Relaxed structures: I4/mmm HfH2(101) on Pnma GeS(100)

7 cells of HfH2(101) on 4 of GeS(100), with [13-1] along [011]; the film is strained by −1.4% and −3.3% in the plane and +2.8% along its normal. The learned potential PET-MAD placed the film on the substrate, for up to three pairs of terminations. DFT then relaxed up to 6 Å on each side of the interface, with the rest of the substrate held and the rest of the film rigid, and the same atoms of each slab alone.

The interface (40 Ge, 56 H, 28 Hf and 40 S atoms), relaxed in r2SCAN+rVV10:
164
Lattice="3.6021 4.4093 0 -7.2042 8.8186 0 0 0 50.4" pbc="T T F"
Ge -0.901 2.646 7.285
Ge -4.503 7.055 7.285
Ge -0.901 7.055 7.285
Ge -4.503 11.464 7.285
S -2.699 4.247 7.595
S 0.903 4.247 7.595
S -6.301 8.656 7.595
S -2.699 8.656 7.595
S -0.897 2.056 9.626
S -4.499 6.465 9.626
S -0.897 6.465 9.626
S -4.499 10.875 9.626
Ge -2.698 4.867 9.928
Ge 0.904 4.867 9.928
Ge -6.3 9.276 9.928
Ge -2.698 9.276 9.928
Ge -0.9 3.83 12.649
Ge 2.702 3.83 12.649
Ge -4.503 8.239 12.649
Ge -0.9 8.239 12.649
S 0.9 2.235 12.945
S -2.702 6.644 12.945
S 0.901 6.644 12.945
S -2.702 11.054 12.945
S -0.901 4.44 15.014
S 2.702 4.44 15.014
S -4.503 8.849 15.014
S -0.9 8.849 15.014
Ge 0.9 1.626 15.31
Ge -2.702 6.035 15.31
Ge 0.9 6.035 15.31
Ge -2.702 10.444 15.31
Ge -0.9 2.784 17.909
Ge -4.503 7.193 17.909
Ge -0.9 7.193 17.909
Ge -4.503 11.602 17.909
S -2.702 4.379 18.204
S 0.9 4.379 18.204
S -6.304 8.788 18.204
S -2.702 8.788 18.204
S -0.9 2.174 20.274
S -4.503 6.584 20.274
S -0.9 6.584 20.274
S -4.503 10.993 20.274
Ge -2.702 4.988 20.569
Ge 0.9 4.988 20.569
Ge -6.304 9.398 20.569
Ge -2.702 9.398 20.569
Ge -0.9 3.83 23.168
Ge 2.702 3.83 23.168
Ge -4.503 8.239 23.168
Ge -0.9 8.239 23.168
S 0.9 2.235 23.463
S -2.702 6.644 23.463
S 0.901 6.644 23.463
S -2.702 11.054 23.463
S -0.901 4.44 25.533
S 2.702 4.44 25.533
S -4.503 8.849 25.533
S -0.9 8.849 25.533
Ge 0.9 1.626 25.829
Ge -2.702 6.035 25.829
Ge 0.9 6.035 25.829
Ge -2.702 10.444 25.829
Ge -0.941 3.209 27.838
Ge -4.506 11.987 27.925
Ge -4.469 7.649 28.022
Ge -0.893 7.706 28.025
S 0.872 4.572 28.433
S -2.647 4.68 28.465
S -6.33 8.96 28.608
S -2.71 9.115 28.568
S 2.155 6.008 31.245
S -0.605 7.749 31.196
S 1.99 2.446 31.333
S -4.062 6.875 31.337
Ge 0.604 4.279 31.432
Ge -1.964 5.858 31.425
Ge -1.963 9.547 31.645
Ge -6.611 9.451 31.657
H -0.365 2.889 33.315
H -2.974 4.721 33.294
H 0.152 6.03 33.299
H 2.765 4.078 33.389
H -2.548 7.927 33.376
H -4.951 9.703 33.458
H -2.058 11.096 33.461
Hf 2.045 5.858 33.835
Hf -0.614 7.731 33.815
Hf 1.527 2.672 33.905
Hf -1.084 4.598 33.889
Hf -3.715 6.464 33.893
Hf -3.137 9.6 34.141
Hf -6.245 8.378 34.152
H -2.321 3.159 34.634
H 0.8 4.42 34.711
H -1.826 6.309 34.707
H 0.256 1.323 34.794
H -4.363 8.148 34.805
H -1.245 9.429 34.784
H -3.877 11.338 34.805
H -1.105 4.669 35.965
H 1.975 5.94 36.006
H -3.672 6.549 36.045
H -0.576 7.808 36
H 1.462 2.783 36.055
H -6.264 8.444 36.158
H -3.17 9.691 36.152
Hf -2.322 3.242 36.739
Hf 0.756 4.52 36.744
Hf -1.795 6.389 36.747
Hf 0.224 1.374 36.799
Hf -4.372 8.245 36.849
Hf -1.268 9.525 36.792
Hf -3.895 11.418 36.847
H -0.469 3.115 37.518
H 2.606 4.361 37.533
H -3.012 4.976 37.521
H 0.058 6.25 37.515
H -2.497 8.111 37.54
H -5.113 10.001 37.546
H -2.015 11.251 37.55
H 0.195 1.498 38.868
H -2.378 3.388 38.868
H 0.709 4.648 38.868
H -1.864 6.537 38.868
H -4.437 8.427 38.868
H -1.349 9.687 38.868
H -3.922 11.576 38.868
Hf -0.516 3.239 39.592
Hf 2.571 4.498 39.592
Hf -3.089 5.128 39.592
Hf -0.002 6.388 39.592
Hf -5.662 7.018 39.592
Hf -2.574 8.278 39.592
Hf -5.147 10.167 39.592
H 1.341 3.092 40.376
H -1.232 4.982 40.376
H 1.855 6.242 40.376
H -3.805 6.872 40.376
H -0.718 8.132 40.376
H -6.378 8.761 40.376
H -3.291 10.021 40.376
H -0.601 3.44 41.666
H 2.487 4.7 41.666
H -3.174 5.33 41.666
H -0.086 6.589 41.666
H -5.746 7.219 41.666
H -2.659 8.479 41.666
H -5.232 10.369 41.666
Hf 1.253 3.304 42.411
Hf -1.32 5.193 42.411
Hf 1.768 6.453 42.411
Hf -3.893 7.083 42.411
Hf -0.805 8.343 42.411
Hf -6.465 8.973 42.411
Hf -3.378 10.233 42.411
H 0.031 1.874 43.255
H -2.542 3.764 43.255
H 0.545 5.024 43.255
H -2.027 6.914 43.255
H -4.6 8.803 43.255
H -1.513 10.063 43.255
H -4.086 11.953 43.255

The strained slab of I4/mmm HfH2(101) alone (56 H and 28 Hf atoms), relaxed in r2SCAN+rVV10:
84
Lattice="3.6021 4.4093 0 -7.2042 8.8186 0 0 0 24" pbc="T T F"
H -0.339 2.755 6.911
H 2.748 4.014 6.911
H -2.912 4.644 6.912
H 0.176 5.904 6.912
H -2.398 7.793 6.912
H -4.97 9.683 6.912
H -1.883 10.943 6.912
Hf 1.537 2.576 7.805
Hf -1.036 4.465 7.806
Hf 2.052 5.725 7.805
Hf -3.609 6.355 7.806
Hf -0.521 7.615 7.806
Hf -6.182 8.245 7.806
Hf -3.095 9.504 7.806
H 0.308 1.172 8.521
H -2.265 3.062 8.521
H 0.823 4.322 8.521
H -1.75 6.211 8.522
H -4.324 8.101 8.522
H -1.236 9.361 8.522
H -3.809 11.25 8.521
H 1.468 2.724 9.807
H -1.105 4.614 9.807
H 1.982 5.874 9.807
H -3.678 6.503 9.808
H -0.59 7.763 9.807
H -6.251 8.393 9.807
H -3.164 9.653 9.807
Hf 0.237 1.326 10.598
Hf -2.336 3.216 10.599
Hf 0.752 4.475 10.598
Hf -1.821 6.365 10.599
Hf -4.394 8.255 10.599
Hf -1.307 9.514 10.599
Hf -3.88 11.404 10.599
H -0.476 3.071 11.331
H 2.611 4.331 11.331
H -3.049 4.961 11.332
H 0.038 6.221 11.331
H -2.535 8.11 11.332
H -5.107 10 11.331
H -2.02 11.26 11.332
H 0.155 1.525 12.655
H -2.418 3.415 12.655
H 0.67 4.674 12.655
H -1.903 6.564 12.655
H -4.476 8.454 12.655
H -1.389 9.714 12.655
H -3.961 11.603 12.655
Hf -0.556 3.265 13.379
Hf 2.532 4.525 13.379
Hf -3.128 5.155 13.379
Hf -0.041 6.415 13.379
Hf -5.702 7.045 13.379
Hf -2.614 8.305 13.379
Hf -5.187 10.194 13.379
H 1.301 3.119 14.163
H -1.272 5.009 14.163
H 1.816 6.269 14.163
H -3.845 6.899 14.163
H -0.757 8.158 14.163
H -6.417 8.788 14.163
H -3.33 10.048 14.163
H -0.64 3.467 15.454
H 2.447 4.726 15.454
H -3.213 5.356 15.454
H -0.125 6.616 15.454
H -5.786 7.246 15.454
H -2.698 8.506 15.454
H -5.271 10.396 15.454
Hf 1.214 3.33 16.198
Hf -1.359 5.22 16.198
Hf 1.728 6.48 16.198
Hf -3.932 7.11 16.198
Hf -0.844 8.37 16.198
Hf -6.505 9 16.198
Hf -3.417 10.259 16.198
H -0.009 1.901 17.042
H -2.582 3.791 17.042
H 0.506 5.051 17.042
H -2.067 6.94 17.042
H -4.64 8.83 17.042
H -1.552 10.09 17.042
H -4.125 11.98 17.042
